Relaxed structures from a DFT study of Au on Si's site in SiC (P63mc)

They can include metastable forms and reference structures, such as a clean host or a free molecule. Learned potentials proposed many of the starting structures, and made any amorphous part.

A periodic cell (AuC92Si91, charge -3), relaxed in r2SCAN:
184
Lattice="1.5389 7.9964 10.0772 10.7724 7.9964 0 -9.2335 10.6619 0" pbc="T T T"
Si -1.55 2.669 0.021
Si 1.548 2.671 0.023
Si -3.081 5.324 0.009
Si 0 5.316 0.013
Si 3.083 5.324 0.009
Si 6.158 5.335 0.01
Si -4.623 7.999 0.007
Si -1.543 7.987 0.012
Si 1.539 7.986 0.012
Si 4.622 8 0.007
Si 7.706 8 0.01
Si -6.167 10.669 0.012
Si -3.084 10.662 0.009
Si -0.004 10.656 0.007
Si 3.074 10.661 0.007
Si 6.159 10.666 0.007
Si -4.622 13.334 0.014
Si -1.539 13.326 0.008
Si 1.542 13.328 0.005
Si 4.621 13.324 0.009
Si 0.008 15.99 0.009
Si 3.074 15.994 0.012
Si 1.539 18.644 0.022
C 1.77 2.8 1.799
C 9.002 10.794 1.797
C 1.538 18.389 1.798
C 0 5.332 1.892
C 3.098 5.372 1.895
C -4.624 8.007 1.894
C -1.541 7.996 1.898
C 1.54 7.997 1.898
C 4.623 8.009 1.894
C 7.695 7.993 1.89
C -6.159 10.664 1.893
C -3.081 10.654 1.897
C -0.006 10.658 1.896
C 3.061 10.659 1.895
C 6.115 10.656 1.893
C -4.574 13.321 1.899
C -1.531 13.31 1.896
C 1.544 13.321 1.895
C 4.625 13.312 1.896
C 7.677 13.368 1.894
C -3.076 15.994 1.896
C -0.024 15.953 1.896
C 3.103 15.956 1.898
Si -1.552 4.425 2.511
Si 1.554 4.427 2.511
Si -3.091 7.118 2.522
Si -0.001 7.093 2.521
Si 3.092 7.117 2.522
Si 6.168 7.115 2.519
Si -4.637 9.781 2.519
Si -1.545 9.769 2.523
Si 1.531 9.77 2.523
Si 4.607 9.781 2.52
Si 7.702 9.789 2.509
Au 10.772 9.772 2.498
Si -3.067 12.435 2.521
Si 0.006 12.437 2.521
Si 3.081 12.436 2.521
Si 6.166 12.429 2.517
Si -6.166 12.458 2.514
Si -4.618 15.102 2.516
Si -1.542 15.089 2.519
Si 1.54 15.107 2.517
Si 4.62 15.089 2.519
Si 0.02 17.762 2.512
Si 3.056 17.765 2.513
C 1.544 4.44 4.417
C -0.001 7.104 4.417
C 3.081 7.109 4.419
C -4.625 9.773 4.416
C -1.542 9.771 4.417
C 1.536 9.771 4.417
C 4.614 9.774 4.418
C 7.694 9.774 4.415
C -6.155 12.442 4.42
C -3.075 12.435 4.419
C 0.002 12.436 4.417
C 3.078 12.437 4.417
C 6.157 12.436 4.417
C 9.227 12.435 4.416
C -4.613 15.102 4.415
C -1.54 15.101 4.417
C 1.539 15.101 4.418
C 4.617 15.101 4.417
C 7.69 15.107 4.42
C -3.076 17.77 4.418
C 0.003 17.764 4.42
C 3.072 17.765 4.42
C 1.539 20.433 4.681
Si -0.003 5.311 5.028
Si -1.539 7.991 5.04
Si 1.538 7.991 5.042
Si 4.62 7.997 5.04
Si -3.087 10.658 5.036
Si -0.002 10.659 5.044
Si 3.077 10.659 5.044
Si 6.168 10.656 5.035
Si -4.625 13.323 5.037
Si -1.54 13.328 5.037
Si 1.54 13.329 5.041
Si 4.622 13.326 5.036
Si 7.701 13.32 5.039
Si -6.159 15.984 5.034
Si -3.079 15.993 5.038
Si 0.001 16 5.039
Si 3.076 16 5.039
Si 6.152 15.994 5.04
Si -1.526 18.664 5.032
Si 4.599 18.666 5.032
Si 9.251 10.649 5.06
Si 1.537 18.678 5.062
Si 3.058 21.312 5.062
C 1.539 7.992 6.926
C -3.086 10.657 6.919
C -0.004 10.661 6.926
C 3.078 10.662 6.926
C 6.158 10.661 6.924
C -4.611 13.327 6.932
C -1.538 13.33 6.92
C 1.539 13.325 6.927
C 4.618 13.33 6.92
C 7.691 13.33 6.933
C 10.768 13.321 6.919
C -6.145 15.99 6.923
C -3.077 15.993 6.93
C 0 15.986 6.935
C 3.077 15.986 6.935
C 6.153 15.995 6.931
C 9.233 15.991 6.926
C -4.614 18.66 6.927
C -1.538 18.657 6.932
C 4.612 18.658 6.932
C 1.537 18.627 6.972
C -0.024 21.336 6.969
C 3.103 21.336 6.97
Si 0.001 8.882 7.571
Si 3.078 8.883 7.571
Si 1.538 11.547 7.572
Si -1.551 11.553 7.553
Si 4.626 11.553 7.554
Si 7.69 11.553 7.58
Si -3.077 14.216 7.562
Si -0.001 14.211 7.564
Si 3.08 14.21 7.564
Si 6.156 14.217 7.563
Si 9.237 14.211 7.562
Si -7.694 16.864 7.551
Si -4.618 16.884 7.563
Si -1.537 16.882 7.562
Si 1.538 16.872 7.58
Si 4.612 16.883 7.562
Si 7.695 16.881 7.562
Si -3.076 19.549 7.563
Si 0.003 19.548 7.566
Si 3.071 19.549 7.566
Si 6.151 19.546 7.56
Si 1.539 22.206 7.566
Si 4.625 22.214 7.579
C 3.079 8.884 9.449
C -1.561 11.562 9.415
C 1.537 11.551 9.449
C 4.635 11.563 9.417
C 10.771 16.879 9.448
C 3.079 24.851 9.416
C -3.078 14.22 9.455
C -0.001 14.212 9.457
C 3.08 14.211 9.457
C 6.158 14.222 9.456
C 9.236 14.214 9.456
C -4.618 16.884 9.456
C -1.539 16.879 9.459
C 1.538 16.867 9.474
C 4.614 16.879 9.459
C 7.696 16.883 9.454
C -3.078 19.549 9.459
C -0.004 19.542 9.466
C 3.074 19.543 9.465
C 6.149 19.544 9.455
C -1.542 22.217 9.471
C 1.538 22.206 9.462
C 4.628 22.21 9.47

A periodic cell (AuC92Si91, charge -2, atomic moments summing to 0.6 μB), relaxed in r2SCAN:
184
Lattice="1.5389 7.9964 10.0772 10.7724 7.9964 0 -9.2335 10.6619 0" pbc="T T T"
Si 1.553 2.676 0.014
Si -3.081 5.324 0.002
Si 0.001 5.317 0.009
Si 3.085 5.329 0.006
Si 6.156 5.332 0.009
Si -4.62 7.999 0.007
Si -1.541 7.987 0.01
Si 1.54 7.989 0.011
Si 4.619 8 0.007
Si 7.697 7.994 0.007
Si -6.168 10.671 0.012
Si -3.083 10.662 0.009
Si -0.002 10.656 0.007
Si 3.074 10.662 0.007
Si 6.155 10.665 0.003
Si -4.619 13.335 0.009
Si -1.539 13.325 0.008
Si 1.544 13.328 0.006
Si 4.621 13.325 0.009
Si 0.003 15.986 0.008
Si 3.075 15.995 0.006
C 1.765 2.807 1.801
C 9.023 10.752 1.785
C 1.501 18.421 1.798
C 0.005 5.329 1.893
C 3.102 5.373 1.894
C -4.621 8.001 1.895
C -1.542 7.994 1.897
C 1.537 7.997 1.897
C 4.62 8.009 1.895
C 7.684 7.987 1.892
C -6.163 10.669 1.897
C -3.082 10.654 1.897
C -0.006 10.656 1.895
C 3.065 10.659 1.895
C 6.122 10.66 1.892
C -4.574 13.325 1.896
C -1.532 13.309 1.896
C 1.542 13.32 1.895
C 4.619 13.32 1.896
C 7.683 13.344 1.891
C -3.074 15.991 1.896
C -0.022 15.955 1.896
C 3.087 15.972 1.895
Si -1.543 4.429 2.516
Si 1.569 4.443 2.518
Si -3.085 7.11 2.525
Si -0.001 7.097 2.525
Si 3.088 7.121 2.525
Si 6.156 7.108 2.523
Si -4.633 9.78 2.524
Si -1.544 9.769 2.526
Si 1.532 9.771 2.527
Si 4.607 9.779 2.525
Si 7.685 9.771 2.517
Au 10.795 9.781 2.51
Si -3.067 12.434 2.524
Si 0.004 12.434 2.523
Si 3.078 12.436 2.523
Si 6.158 12.432 2.52
Si -6.149 12.468 2.519
Si -4.614 15.104 2.52
Si -1.543 15.085 2.522
Si 1.535 15.102 2.52
Si 4.617 15.098 2.522
Si -0.009 17.749 2.521
Si 3.057 17.768 2.52
C 1.548 4.442 4.422
C -0.002 7.102 4.42
C 3.082 7.111 4.421
C -4.626 9.773 4.419
C -1.544 9.769 4.419
C 1.536 9.772 4.42
C 4.615 9.774 4.42
C 7.694 9.771 4.417
C -6.152 12.444 4.423
C -3.075 12.434 4.42
C 0.002 12.437 4.417
C 3.078 12.438 4.417
C 6.156 12.436 4.416
C 9.231 12.428 4.416
C -4.613 15.103 4.418
C -1.541 15.099 4.419
C 1.537 15.102 4.418
C 4.615 15.102 4.418
C 7.689 15.102 4.42
C -3.076 17.769 4.42
C -0.002 17.761 4.423
C 3.068 17.768 4.421
C 1.545 20.429 4.68
Si 0.002 5.313 5.035
Si -1.541 7.99 5.041
Si 1.538 7.991 5.042
Si 4.62 7.996 5.045
Si -3.086 10.659 5.039
Si -0.004 10.66 5.042
Si 3.078 10.661 5.044
Si 6.164 10.657 5.04
Si -4.62 13.325 5.042
Si -1.54 13.325 5.041
Si 1.539 13.328 5.042
Si 4.619 13.327 5.04
Si 7.699 13.318 5.04
Si -6.154 15.989 5.041
Si -3.078 15.992 5.043
Si -0.001 15.994 5.044
Si 3.073 15.998 5.042
Si 6.151 15.994 5.042
Si -1.53 18.66 5.041
Si 4.601 18.666 5.038
Si 9.249 10.644 5.069
Si 1.532 18.671 5.074
Si 3.067 21.316 5.07
C 1.538 7.989 6.927
C -3.086 10.658 6.924
C -0.004 10.659 6.926
C 3.079 10.662 6.927
C 6.158 10.66 6.927
C -4.61 13.329 6.935
C -1.538 13.33 6.924
C 1.539 13.326 6.928
C 4.616 13.333 6.923
C 7.691 13.326 6.933
C 10.768 13.317 6.925
C -6.144 15.992 6.929
C -3.074 15.994 6.934
C 0 15.986 6.938
C 3.077 15.988 6.935
C 6.151 15.994 6.931
C 9.228 15.986 6.927
C -4.614 18.659 6.932
C -1.536 18.658 6.936
C 4.612 18.659 6.933
C 1.539 18.629 6.973
C -0.019 21.331 6.968
C 3.104 21.335 6.971
Si -1.549 11.553 7.549
Si -0.004 8.878 7.558
Si 3.077 8.884 7.566
Si 1.539 11.549 7.564
Si 4.626 11.556 7.553
Si 7.691 11.55 7.578
Si -3.076 14.217 7.564
Si 0.001 14.212 7.565
Si 3.077 14.213 7.565
Si 6.156 14.217 7.562
Si 9.235 14.208 7.563
Si -7.694 16.864 7.552
Si -4.614 16.883 7.566
Si -1.535 16.882 7.566
Si 1.538 16.872 7.583
Si 4.612 16.884 7.564
Si 7.692 16.88 7.561
Si -3.075 19.548 7.565
Si 0.004 19.546 7.573
Si 3.073 19.549 7.572
Si 6.15 19.548 7.561
Si 1.541 22.203 7.57
Si 4.626 22.215 7.58
C 1.539 11.55 9.446
C -1.559 11.559 9.42
C 4.636 11.564 9.421
C 10.763 16.874 9.439
C 3.077 24.853 9.425
C 3.075 8.886 9.451
C -3.078 14.22 9.458
C -0.001 14.209 9.459
C 3.079 14.212 9.46
C 6.16 14.223 9.456
C 9.234 14.211 9.457
C -4.617 16.886 9.461
C -1.538 16.879 9.462
C 1.538 16.869 9.474
C 4.615 16.881 9.46
C 7.694 16.883 9.455
C -3.08 19.549 9.461
C -0.003 19.541 9.469
C 3.076 19.545 9.468
C 6.15 19.545 9.456
C -1.539 22.216 9.468
C 1.54 22.205 9.465
C 4.63 22.213 9.471
Si -0.01 10.659 10.064
Si 3.069 26.643 10.074

A periodic cell (AuC92Si91, atomic moments summing to 1.8 μB), relaxed in r2SCAN:
184
Lattice="1.5389 7.9964 10.0772 10.7724 7.9964 0 -9.2335 10.6619 0" pbc="T T T"
Si -3.084 5.334 0
Si -0.001 5.329 0.003
Si 3.084 5.335 -0.001
Si 6.157 5.333 0.004
Si -4.619 7.997 0.003
Si -1.542 7.992 0.007
Si 1.539 7.992 0.007
Si 4.618 7.999 0.003
Si 7.694 7.995 0.001
Si -6.157 10.662 0.003
Si -3.08 10.66 0.007
Si -0.002 10.657 0.007
Si 3.074 10.659 0.005
Si -4.612 13.328 0.004
Si -1.54 13.324 0.006
Si 1.54 13.324 0.004
Si 4.618 13.324 0.004
Si -0.001 15.985 0.001
Si 3.08 15.987 0.002
C 1.739 2.78 1.807
C 9.033 10.776 1.805
C 1.537 18.425 1.807
C 0 5.333 1.893
C 3.098 5.357 1.889
C -4.622 8.001 1.891
C -1.541 7.996 1.894
C 1.539 7.996 1.894
C 4.62 8.004 1.891
C 7.693 7.993 1.89
C -6.156 10.661 1.893
C -3.08 10.657 1.894
C -0.004 10.658 1.894
C 3.067 10.659 1.892
C 6.125 10.663 1.888
C -4.585 13.327 1.893
C -1.533 13.317 1.893
C 1.541 13.319 1.892
C 4.618 13.319 1.891
C 7.676 13.353 1.889
C -3.074 15.994 1.892
C -0.012 15.961 1.89
C 3.09 15.963 1.89
Si -1.557 4.472 2.524
Si 1.557 4.474 2.525
Si -3.086 7.12 2.523
Si -0.001 7.109 2.522
Si 3.085 7.121 2.523
Si 6.154 7.108 2.522
Si -4.619 9.773 2.523
Si -1.541 9.771 2.523
Si 1.533 9.772 2.522
Si 4.602 9.776 2.522
Si 7.659 9.769 2.524
Au 10.772 9.771 2.509
Si -6.12 12.437 2.528
Si -3.064 12.432 2.524
Si 0.003 12.434 2.522
Si 3.078 12.435 2.522
Si 6.153 12.438 2.522
Si -4.609 15.106 2.522
Si -1.545 15.089 2.523
Si 1.539 15.094 2.523
Si 4.623 15.091 2.522
Si -0.02 17.736 2.527
Si 3.095 17.738 2.527
C 1.543 4.443 4.418
C -0.002 7.106 4.416
C 3.08 7.109 4.416
C -4.621 9.772 4.417
C -1.541 9.771 4.417
C 1.537 9.771 4.416
C 4.614 9.773 4.416
C 7.691 9.773 4.416
C -6.153 12.439 4.42
C -3.075 12.436 4.417
C 0 12.436 4.416
C 3.077 12.437 4.416
C 6.154 12.437 4.417
C 9.228 12.438 4.417
C -4.614 15.103 4.416
C -1.541 15.101 4.416
C 1.538 15.1 4.418
C 4.617 15.101 4.416
C 7.691 15.105 4.417
C -3.078 17.77 4.417
C -0.001 17.763 4.42
C 3.076 17.763 4.421
C 1.539 20.433 4.648
Si -0.003 5.326 5.037
Si -1.541 7.994 5.04
Si 1.538 7.995 5.038
Si 4.618 7.997 5.041
Si -3.081 10.659 5.038
Si -0.002 10.66 5.039
Si 3.075 10.661 5.039
Si 6.154 10.661 5.039
Si -4.613 13.327 5.042
Si -1.538 13.326 5.039
Si 1.538 13.325 5.04
Si 4.616 13.327 5.038
Si 7.69 13.328 5.042
Si -6.15 15.993 5.039
Si -3.077 15.992 5.041
Si -0.001 15.987 5.044
Si 3.077 15.986 5.043
Si 6.153 15.993 5.042
Si -1.538 18.657 5.043
Si 4.613 18.657 5.043
Si 9.212 10.671 5.072
Si 1.537 18.632 5.074
Si 3.099 21.334 5.073
C 1.539 7.992 6.926
C -3.083 10.659 6.923
C -0.004 10.661 6.927
C 3.078 10.661 6.927
C 6.157 10.66 6.926
C -4.614 13.326 6.93
C -1.54 13.329 6.924
C 1.538 13.325 6.928
C 4.617 13.33 6.924
C 7.693 13.328 6.931
C 10.769 13.322 6.923
C -6.15 15.989 6.925
C -3.078 15.993 6.929
C -0.001 15.988 6.933
C 3.077 15.988 6.933
C 6.154 15.994 6.929
C 9.232 15.991 6.926
C -4.616 18.658 6.928
C -1.54 18.657 6.932
C 4.614 18.656 6.931
C 1.537 18.64 6.961
C -0.013 21.328 6.959
C 3.09 21.328 6.959
Si -1.549 11.553 7.546
Si 4.623 11.554 7.546
Si -7.694 16.87 7.546
Si -0.003 8.882 7.555
Si 3.079 8.883 7.556
Si 1.538 11.55 7.556
Si 7.687 11.554 7.573
Si -3.077 14.216 7.56
Si -0.001 14.211 7.561
Si 3.078 14.211 7.561
Si 6.155 14.218 7.56
Si 9.234 14.215 7.559
Si -4.617 16.882 7.56
Si -1.539 16.879 7.563
Si 1.538 16.868 7.575
Si 4.615 16.879 7.562
Si 7.694 16.881 7.559
Si -3.079 19.547 7.561
Si -0.003 19.543 7.57
Si 3.078 19.543 7.57
Si 6.153 19.545 7.56
Si 1.538 22.211 7.567
Si 4.626 22.214 7.572
C 3.079 8.883 9.45
C -1.56 11.561 9.429
C 1.538 11.551 9.45
C 4.635 11.561 9.43
C 10.77 16.878 9.449
C 3.078 24.853 9.429
C -3.081 14.219 9.453
C -0.001 14.213 9.456
C 3.078 14.213 9.456
C 6.16 14.22 9.454
C 9.235 14.214 9.454
C -4.618 16.882 9.455
C -1.54 16.88 9.457
C 1.538 16.873 9.466
C 4.615 16.88 9.457
C 7.695 16.882 9.453
C -3.078 19.547 9.457
C -0.002 19.543 9.462
C 3.075 19.543 9.461
C 6.149 19.545 9.453
C -1.538 22.215 9.463
C 1.538 22.206 9.459
C 4.621 22.208 9.461
Si 1.538 7.976 10.044
Si -0.018 10.669 10.043
Si 3.093 10.67 10.044
Si 7.687 18.658 10.076

A periodic cell (AuC92Si91, charge +2, atomic moments summing to 0.6 μB), relaxed in r2SCAN:
184
Lattice="1.5389 7.9964 10.0772 10.7724 7.9964 0 -9.2335 10.6619 0" pbc="T T T"
Si 6.155 5.334 0.004
Si -4.612 7.997 0.002
Si -1.539 7.996 0.005
Si 1.541 7.998 0.003
Si 4.616 7.999 0.001
Si -3.077 10.66 0.005
Si 0.001 10.66 0.005
Si 3.079 10.661 0.002
Si -1.539 13.326 0.003
Si 1.542 13.327 0.003
Si 4.624 13.325 0.001
C 1.716 2.764 1.773
C 9.07 10.76 1.813
C 1.543 18.461 1.81
C 0.001 5.336 1.887
C 3.097 5.343 1.881
C -4.613 7.995 1.891
C -1.538 7.997 1.893
C 1.54 7.999 1.891
C 4.618 7.997 1.89
C 7.694 7.995 1.891
C -6.15 10.657 1.889
C -3.075 10.661 1.892
C 0.001 10.661 1.891
C 3.079 10.664 1.889
C 6.139 10.67 1.885
C -4.596 13.335 1.884
C -1.535 13.327 1.89
C 1.541 13.324 1.889
C 4.617 13.329 1.889
C 7.682 13.336 1.885
C -3.075 15.995 1.892
C 0 15.974 1.885
C 3.081 15.973 1.883
Si -1.541 4.497 2.546
Si 1.551 4.49 2.529
Si -3.073 7.122 2.532
Si 0.003 7.122 2.524
Si 3.078 7.122 2.524
Si 6.147 7.103 2.527
Si -4.602 9.77 2.528
Si -1.536 9.774 2.524
Si 1.538 9.776 2.52
Si 4.602 9.769 2.527
Si 7.652 9.755 2.547
Au 10.794 9.78 2.514
Si -6.106 12.423 2.532
Si -3.065 12.432 2.527
Si 0.002 12.435 2.522
Si 3.078 12.438 2.521
Si 6.151 12.444 2.529
Si -4.608 15.108 2.527
Si -1.549 15.096 2.53
Si 1.54 15.093 2.528
Si 4.633 15.099 2.53
Si -0.036 17.74 2.547
Si 3.122 17.737 2.546
C 1.54 4.442 4.415
C -0.001 7.106 4.416
C 3.081 7.108 4.415
C -4.619 9.774 4.419
C -1.54 9.771 4.416
C 1.538 9.772 4.412
C 4.614 9.772 4.415
C 7.687 9.772 4.425
C -6.157 12.439 4.416
C -3.077 12.437 4.417
C 0.001 12.437 4.413
C 3.078 12.439 4.412
C 6.154 12.44 4.417
C 9.228 12.44 4.425
C -4.613 15.105 4.417
C -1.539 15.101 4.418
C 1.539 15.101 4.416
C 4.617 15.105 4.417
C 7.692 15.106 4.42
C -3.076 17.769 4.418
C -0.004 17.759 4.427
C 3.076 17.764 4.425
C 1.51 20.422 4.627
Si -0.001 5.336 5.046
Si -1.54 7.997 5.041
Si 1.54 7.997 5.033
Si 4.619 7.996 5.04
Si -3.076 10.66 5.04
Si 0 10.66 5.032
Si 3.074 10.663 5.032
Si 6.144 10.665 5.043
Si -4.607 13.331 5.043
Si -1.535 13.323 5.039
Si 1.538 13.323 5.038
Si 4.612 13.329 5.039
Si 7.684 13.335 5.05
Si -6.145 15.997 5.04
Si -3.074 15.992 5.045
Si 6.154 15.994 5.047
Si 9.189 10.679 5.086
Si -0.001 15.976 5.051
Si 3.077 15.98 5.05
Si 1.532 18.61 5.087
Si -1.545 18.652 5.056
Si 4.62 18.655 5.052
Si 3.107 21.34 5.069
C 1.541 7.994 6.923
C -3.08 10.661 6.928
C 0.001 10.659 6.924
C 3.08 10.662 6.921
C 6.157 10.662 6.925
C -4.613 13.327 6.928
C -1.539 13.327 6.927
C 1.539 13.326 6.924
C 4.618 13.334 6.923
C 7.693 13.331 6.934
C 10.771 13.324 6.928
C -6.15 15.991 6.926
C -3.075 15.993 6.931
C -0.001 15.987 6.934
C 3.079 15.989 6.934
C 6.156 15.997 6.932
C 9.234 15.992 6.928
C -4.614 18.658 6.926
C -1.539 18.657 6.936
C 4.616 18.659 6.932
C 3.081 21.324 6.949
C 1.539 18.644 6.961
C -0.012 21.329 6.961
Si -0.001 8.881 7.543
Si 3.084 8.883 7.541
Si -1.541 11.55 7.54
Si 1.54 11.554 7.54
Si 4.622 11.558 7.535
Si -7.691 16.876 7.54
Si 7.683 11.559 7.572
Si -3.074 14.217 7.559
Si 0.001 14.211 7.559
Si 3.077 14.213 7.558
Si 6.154 14.222 7.559
Si 9.233 14.218 7.559
Si -4.611 16.883 7.558
Si -1.537 16.878 7.566
Si 1.538 16.863 7.576
Si 4.616 16.88 7.564
Si 7.695 16.881 7.558
Si -3.078 19.548 7.559
Si -0.004 19.542 7.574
Si 3.082 19.541 7.572
Si 6.156 19.547 7.559
Si 1.538 22.215 7.569
Si 4.63 22.215 7.564
C 3.088 8.883 9.441
C -1.553 11.559 9.441
C 1.544 11.556 9.441
C 4.641 11.566 9.422
C 10.772 16.877 9.448
C 3.081 24.856 9.438
C -3.076 14.218 9.454
C 0 14.215 9.455
C 3.079 14.216 9.454
C 6.16 14.222 9.454
C 9.236 14.216 9.456
C -4.614 16.88 9.454
C -1.537 16.881 9.458
C 1.539 16.877 9.463
C 4.618 16.883 9.456
C 7.697 16.882 9.455
C -3.076 19.549 9.455
C 0 19.546 9.462
C 3.079 19.547 9.46
C 6.156 19.547 9.453
C -1.537 22.217 9.461
C 1.541 22.21 9.459
C 4.623 22.208 9.456
Si 1.547 7.988 10.014
Si 0.002 10.667 10.013
Si 3.101 10.674 9.999
Si -1.538 13.334 10.071
Si 1.54 13.334 10.069
Si 4.622 13.336 10.066
Si 9.229 15.989 10.074
Si -4.608 18.654 10.071
Si 7.689 18.655 10.072
Si -3.07 21.325 10.07
Si 1.536 23.985 10.073
Si 4.626 23.984 10.071

A periodic cell (AuC48Si47, charge +3), relaxed in HSE06:
96
Lattice="0 0 10.0772 9.2335 5.3309 0 0 10.6619 0" pbc="T T T"
C 1.678 2.744 1.82
C 7.522 8.105 1.809
C 0.01 10.464 1.81
C 4.614 2.668 1.881
C 0.001 5.344 1.884
C 3.08 5.329 1.881
C 6.149 5.327 1.889
C 1.537 7.986 1.878
C 4.597 8.002 1.882
C 3.09 10.655 1.884
C 6.144 10.668 1.878
C 7.69 13.309 1.882
Si 4.61 4.439 2.534
Si 1.534 4.504 2.549
Si 3.078 7.108 2.534
Si 6.099 7.082 2.544
Au 9.21 7.098 2.493
Si 1.604 9.741 2.547
Si 4.626 9.765 2.529
Si 7.698 9.844 2.545
Si 3.13 12.4 2.55
Si 6.156 12.439 2.534
Si 9.231 12.45 2.529
Si 7.645 15.069 2.545
C 4.615 4.442 4.417
C 1.541 4.451 4.42
C 0 7.111 4.415
C 3.079 7.105 4.414
C 6.146 7.107 4.42
C 1.548 9.765 4.42
C 4.62 9.772 4.415
C 7.692 9.786 4.419
C 3.087 12.435 4.421
C 6.154 12.441 4.414
C 7.69 15.097 4.42
C 0.002 1.778 4.586
Si 1.543 7.983 5.048
Si 4.606 8.001 5.048
Si 6.147 10.671 5.048
Si 7.693 13.315 5.049
Si 1.599 2.699 5.059
Si 0.001 5.344 5.051
Si 3.088 5.337 5.05
Si 6.147 5.326 5.051
Si 7.637 8.034 5.056
Si 0.004 10.593 5.058
Si 3.09 10.655 5.052
Si 4.628 13.332 5.05
C 1.54 2.665 6.938
C 0 5.338 6.928
C 3.079 5.334 6.93
C 6.153 5.329 6.928
C 1.542 7.994 6.929
C 4.615 7.994 6.929
C 7.697 7.998 6.936
C 0.002 10.661 6.937
C 3.084 10.657 6.929
C 6.156 10.665 6.929
C 4.619 13.326 6.931
C 7.691 13.326 6.93
Si 0.002 3.57 7.541
Si 3.094 3.563 7.549
Si 7.684 6.213 7.542
Si 0.001 8.865 7.545
Si 6.141 8.895 7.545
Si 1.554 11.542 7.541
Si 1.542 6.22 7.559
Si 4.617 6.22 7.561
Si 3.08 8.882 7.559
Si 4.619 11.551 7.559
Si 7.694 11.552 7.56
Si 6.155 14.214 7.561
C 0.001 3.564 9.44
C 7.689 6.215 9.443
C 6.14 8.893 9.446
C 1.549 11.544 9.44
C 9.232 14.197 9.446
C 3.09 3.56 9.452
C 6.156 3.553 9.457
C 1.54 6.219 9.454
C 4.617 6.22 9.456
C 3.078 8.885 9.453
C 7.695 11.549 9.454
C 4.617 11.551 9.453
Si 1.536 2.663 9.991
Si 7.692 8.001 9.991
Si 0.003 10.657 9.991
Si 0.001 5.343 10.067
Si 3.076 5.338 10.068
Si 6.147 5.325 10.07
Si 1.547 7.993 10.065
Si 4.608 7.992 10.069
Si 3.089 10.656 10.068
Si 6.156 10.671 10.065
Si 4.621 13.321 10.069
Si 7.687 13.322 10.069

A periodic cell (AuC48Si47, charge +2, net moment 1 μB), relaxed in HSE06:
96
Lattice="0 0 10.0772 9.2335 5.3309 0 0 10.6619 0" pbc="T T T"
C 1.712 2.768 1.781
C 7.527 8.087 1.826
C 9.226 15.807 1.832
C 0.005 5.343 1.885
C 3.088 5.346 1.879
C 6.15 5.327 1.889
C 1.537 7.994 1.883
C 4.601 8.003 1.886
C 3.089 10.66 1.884
C 6.15 10.664 1.882
C 4.63 13.328 1.879
C 7.691 13.31 1.887
Au 0.025 1.794 2.504
Si 4.611 4.439 2.526
Si 1.551 4.492 2.524
Si 3.08 7.113 2.529
Si 6.106 7.084 2.544
Si 1.592 9.752 2.548
Si 4.623 9.768 2.525
Si 7.703 9.831 2.545
Si 3.124 12.423 2.525
Si 6.16 12.437 2.529
Si 9.232 12.448 2.527
Si 7.649 15.071 2.547
C 1.535 4.442 4.408
C 4.61 4.438 4.413
C 3.072 7.105 4.412
C 6.138 7.104 4.423
C 1.539 9.767 4.424
C 4.617 9.769 4.414
C 7.69 9.775 4.423
C 3.077 12.434 4.409
C 6.15 12.435 4.412
C 9.23 12.44 4.415
C 7.682 15.09 4.425
C 9.196 7.082 4.597
Si 1.572 2.683 5.045
Si 0 5.337 5.044
Si 3.079 5.333 5.04
Si 6.143 5.323 5.048
Si 1.538 7.985 5.047
Si 4.6 7.998 5.047
Si 3.084 10.658 5.045
Si 6.146 10.665 5.047
Si 4.619 13.326 5.04
Si 7.688 13.312 5.048
Si 7.637 8.015 5.068
Si 9.222 15.931 5.071
C 1.534 2.662 6.929
C 3.076 5.334 6.921
C 6.152 5.328 6.928
C 1.539 7.994 6.93
C 4.613 7.994 6.93
C 7.686 7.999 6.947
C -0.001 10.651 6.949
C 3.082 10.658 6.925
C 6.155 10.663 6.93
C 9.232 10.666 6.924
C 4.62 13.324 6.921
C 7.692 13.325 6.931
Si 3.094 3.562 7.538
Si 9.232 8.897 7.545
Si 1.55 11.541 7.546
Si 1.54 6.219 7.558
Si 4.614 6.219 7.558
Si 7.685 6.213 7.551
Si 0 8.867 7.558
Si 3.078 8.883 7.559
Si 6.141 8.893 7.556
Si 4.618 11.551 7.558
Si 7.694 11.551 7.56
Si 6.155 14.213 7.559
C 0.008 3.565 9.44
C 3.1 3.567 9.423
C 1.552 11.552 9.442
C 1.542 6.222 9.453
C 4.62 6.223 9.453
C 7.692 6.218 9.45
C 0.002 8.873 9.456
C 3.081 8.885 9.454
C 6.146 8.893 9.453
C 4.621 11.552 9.453
C 7.697 11.553 9.454
C 6.16 14.216 9.454
Si 0.007 0.004 10.014
Si 1.561 2.679 9.999
Si 7.701 8.002 10.011
Si 0.002 5.341 10.07
Si 3.081 5.336 10.065
Si 6.15 5.328 10.073
Si 1.547 7.996 10.071
Si 4.614 7.993 10.074
Si 3.087 10.659 10.069
Si 6.159 10.669 10.07
Si 4.622 13.327 10.066
Si 7.69 13.326 10.076
